Relaxed structures: Fddd TiSi2(010) on P-3m1 Ba5Nb4O15(0001)

4 cells of TiSi2(010) on 3 of Ba5Nb4O15(0001), with [10-1] along [1-100]; the film is strained by +4.9% and +2.1% in the plane and −0.6% along its normal. The learned potential PET-MAD placed the film on the substrate, for up to three pairs of terminations. DFT then relaxed up to 6 Å on each side of the interface, with the rest of the substrate held and the rest of the film rigid, and the same atoms of each slab alone.

The interface (30 Ba, 24 Nb, 90 O, 48 Si and 24 Ti atoms), relaxed in r2SCAN+rVV10:
216
Lattice="0 10.0268 0 -8.6835 -5.0134 0 0 0 48" pbc="T T F"
Ba -8.682 -1.667 6.945
Ba -2.893 -1.667 6.945
Ba -5.788 3.347 6.945
O -7.272 -4.188 7.2
O -5.784 -1.636 7.205
O -7.212 0.81 7.204
O -4.378 0.825 7.2
O -1.423 0.81 7.204
O -8.678 3.378 7.205
O -2.889 3.378 7.205
O -4.318 5.823 7.204
O -1.483 5.839 7.2
Nb -5.789 0.001 8.018
Nb -0.001 0.001 8.018
Nb -2.895 5.015 8.018
Ba -5.79 -3.342 9.26
Ba -2.895 1.672 9.26
Ba -0.001 6.685 9.26
O -7.273 -0.859 9.514
O -4.302 -0.856 9.512
O -5.79 1.716 9.513
O -0.002 1.716 9.513
O -7.197 4.158 9.512
O -4.378 4.155 9.514
O -1.408 4.158 9.512
O -2.896 6.729 9.513
O -1.484 9.168 9.514
Nb -2.894 -1.67 10.559
Nb -5.789 3.344 10.559
Nb 0 3.344 10.559
O -7.236 -2.507 11.79
O -4.342 -2.507 11.79
Ba -5.789 0 11.79
O -2.894 0 11.79
Ba 0 0 11.79
O -7.236 2.507 11.79
O -4.342 2.507 11.79
O -1.447 2.507 11.79
O -5.789 5.013 11.79
Ba -2.894 5.013 11.79
O 0 5.013 11.79
O -1.447 7.52 11.79
Nb -5.789 -3.342 13.028
Nb -2.894 1.671 13.028
Nb 0 6.685 13.028
O -7.215 -4.165 14.052
O -5.789 -1.696 14.052
O -7.258 0.848 14.052
O -4.32 0.848 14.052
O -1.469 0.848 14.052
O -2.894 3.317 14.052
O -4.363 5.861 14.052
O -1.426 5.861 14.052
O 0 8.331 14.052
Ba -2.894 -1.671 14.247
Ba -5.789 3.342 14.247
Ba 0 3.342 14.247
Nb -5.789 0 15.524
Nb 0 0 15.524
Nb -2.894 5.013 15.524
O -7.215 -0.823 16.351
O -4.363 -0.823 16.351
O -1.426 -0.823 16.351
O -5.789 1.647 16.351
O 0 1.647 16.351
O -7.258 4.19 16.351
O -4.321 4.19 16.351
O -1.468 4.19 16.351
O -2.894 6.66 16.351
Ba -5.789 -3.342 16.829
Ba -2.894 1.671 16.829
Ba 0 6.685 16.829
Ba -2.894 -1.671 18.505
Ba -5.789 3.342 18.505
Ba 0 3.342 18.505
O -7.258 -4.19 18.983
O -5.789 -1.647 18.983
O -7.215 0.823 18.983
O -4.363 0.823 18.983
O -1.426 0.823 18.983
O -2.894 3.367 18.983
O -4.321 5.837 18.983
O -1.468 5.837 18.983
O 0 8.38 18.983
Nb -5.789 0 19.81
Nb 0 0 19.81
Nb -2.894 5.013 19.81
Ba -5.789 -3.342 21.087
Ba -2.894 1.671 21.087
Ba 0 6.685 21.087
O -7.258 -0.848 21.281
O -4.32 -0.848 21.281
O -1.469 -0.848 21.281
O -5.789 1.696 21.281
O 0 1.696 21.281
O -7.215 4.165 21.281
O -4.363 4.165 21.281
O -1.426 4.165 21.281
O -2.894 6.709 21.281
Nb -2.894 -1.671 22.305
Nb -5.789 3.342 22.305
Nb 0 3.342 22.305
O -7.236 -2.507 23.543
O -4.342 -2.507 23.543
Ba -5.789 0 23.543
O -2.894 0 23.543
Ba 0 0 23.543
O -7.236 2.507 23.543
O -4.342 2.507 23.543
O -1.447 2.507 23.543
O -5.789 5.013 23.543
Ba -2.894 5.013 23.543
O 0 5.013 23.543
O -1.447 7.52 23.543
Nb -2.899 1.662 24.69
Nb -5.781 6.687 24.674
Nb -0.004 6.688 24.698
O -7.215 5.789 25.806
O -4.28 5.853 25.802
Ba -8.66 -1.652 25.93
O -5.782 -1.654 25.874
O -1.51 0.761 25.855
O -7.243 0.871 25.916
O -4.377 0.891 25.907
Ba -5.824 3.339 25.948
O -2.783 3.314 25.868
O -1.397 5.843 25.891
O -0.035 8.328 25.89
Ba -2.903 8.339 25.989
Nb -5.784 0.052 27.104
Nb -0.084 0.069 27.109
Nb -2.928 4.932 27.108
O -8.64 -3.322 27.934
O -4.348 4.167 27.952
Ba -5.809 6.56 27.978
O -7.201 -0.885 28.228
O -4.319 -0.776 28.185
Ba -8.675 1.649 28.236
O -7.28 4.204 28.228
O -2.941 6.645 28.196
Ba -2.856 1.766 28.32
O -1.256 -0.722 28.459
O -5.784 1.482 28.506
O -1.608 4.315 28.472
Si -7.556 -1.483 29.798
Si -4.027 -0.936 29.857
Si -7.259 4.079 29.913
Si -3.153 6.85 29.879
Ti -1.454 -0.802 30.422
Ti -5.728 1.84 30.425
Ti -1.312 4.26 30.382
Ti -5.644 -3.061 30.784
Si -1.254 1.77 31.154
Si -5.434 4.351 31.241
Si -1.3 6.782 31.32
Si -5.746 -0.613 31.434
Si -7.873 0.529 31.473
Si -3.45 3.023 31.574
Si -7.878 -4.452 31.686
Si -3.45 -1.962 32.109
Ti -3.494 0.563 32.359
Ti -7.843 3.024 32.361
Ti -3.462 5.552 32.417
Ti -7.803 -2.008 32.52
Si -1.288 -0.691 33.223
Si -5.647 1.825 33.212
Si -1.3 4.308 33.208
Si -5.626 -3.224 33.366
Si -1.324 1.798 33.748
Si -5.665 4.299 33.847
Si -5.594 -0.695 33.906
Si -1.309 6.834 33.866
Ti -7.811 0.546 34.444
Ti -3.486 3.058 34.447
Ti -7.823 -4.458 34.506
Ti -3.464 -1.964 34.615
Si -7.806 -1.96 35.259
Si -3.465 0.547 35.259
Si -7.806 3.054 35.259
Si -3.465 5.56 35.259
Si -5.635 -3.214 35.883
Si -1.293 -0.707 35.883
Si -5.635 1.8 35.883
Si -1.293 4.306 35.883
Ti -5.637 -0.703 36.611
Ti -1.295 1.803 36.611
Ti -5.637 4.31 36.611
Ti -1.295 6.817 36.611
Si -7.806 -4.466 37.28
Si -3.464 -1.96 37.28
Si -7.806 0.547 37.28
Si -3.464 3.054 37.28
Si -7.821 -1.97 37.844
Si -3.479 0.536 37.844
Si -7.821 3.043 37.844
Si -3.479 5.55 37.844
Ti -5.636 -3.194 38.603
Ti -1.294 -0.687 38.603
Ti -5.636 1.82 38.603
Ti -1.294 4.327 38.603
Si -5.619 -0.714 39.433
Si -1.277 1.792 39.433
Si -5.619 4.299 39.433
Si -1.277 6.806 39.433
Si -7.885 -4.48 39.78
Si -3.543 -1.973 39.78
Si -7.885 0.533 39.78
Si -3.543 3.04 39.78
Ti -7.782 -2 40.538
Ti -3.44 0.506 40.538
Ti -7.782 3.013 40.538
Ti -3.44 5.52 40.538
Si -5.964 1.081 41.133
Si -1.622 3.587 41.133
Si -5.964 6.094 41.133
Si -1.622 8.601 41.133

The strained slab of Fddd TiSi2(010) alone (48 Si and 24 Ti atoms), relaxed in r2SCAN+rVV10:
72
Lattice="0 10.0268 0 -8.6835 -5.0134 0 0 0 25.6" pbc="T T F"
Si -7.941 -2.41 7.184
Si -3.598 0.099 7.184
Si -7.947 2.594 7.185
Si -3.603 5.105 7.185
Ti -5.602 1.702 7.776
Ti -1.26 4.209 7.777
Ti -5.603 6.715 7.777
Ti -1.261 9.222 7.777
Si -5.744 -0.794 8.306
Si -1.403 1.713 8.307
Si -5.745 4.22 8.31
Si -1.404 6.727 8.312
Si -7.818 -4.454 8.852
Si -3.477 -1.947 8.851
Si -7.816 0.558 8.854
Si -3.475 3.065 8.852
Ti -7.828 -1.964 9.78
Ti -3.486 0.542 9.78
Ti -7.827 3.049 9.779
Ti -3.486 5.555 9.78
Si -5.679 -3.258 10.471
Si -1.337 -0.751 10.471
Si -5.679 1.755 10.471
Si -1.337 4.261 10.471
Si -5.671 -0.734 11.016
Si -1.329 1.773 11.016
Si -5.671 4.28 11.016
Si -1.329 6.786 11.016
Ti -7.842 -4.486 11.675
Ti -3.5 -1.979 11.675
Ti -7.842 0.527 11.675
Ti -3.5 3.034 11.675
Si -7.833 -1.98 12.486
Si -3.491 0.527 12.486
Si -7.833 3.034 12.486
Si -3.491 5.54 12.486
Si -5.662 -3.234 13.111
Si -1.32 -0.727 13.111
Si -5.662 1.779 13.111
Si -1.32 4.286 13.111
Ti -5.664 -0.724 13.838
Ti -1.323 1.783 13.838
Ti -5.664 4.29 13.838
Ti -1.323 6.797 13.838
Si -7.833 -4.487 14.507
Si -3.491 -1.98 14.507
Si -7.833 0.527 14.507
Si -3.491 3.034 14.507
Si -7.848 -1.991 15.071
Si -3.506 0.516 15.071
Si -7.848 3.023 15.071
Si -3.506 5.529 15.071
Ti -5.663 -3.214 15.83
Ti -1.321 -0.707 15.83
Ti -5.663 1.8 15.83
Ti -1.321 4.306 15.83
Si -5.646 -0.735 16.66
Si -1.304 1.772 16.66
Si -5.646 4.279 16.66
Si -1.304 6.786 16.66
Si -7.912 -4.5 17.007
Si -3.57 -1.994 17.007
Si -7.912 0.513 17.007
Si -3.57 3.02 17.007
Ti -7.809 -2.02 17.765
Ti -3.467 0.486 17.765
Ti -7.809 2.993 17.765
Ti -3.467 5.5 17.765
Si -5.991 1.061 18.36
Si -1.649 3.567 18.36
Si -5.991 6.074 18.36
Si -1.649 8.581 18.36
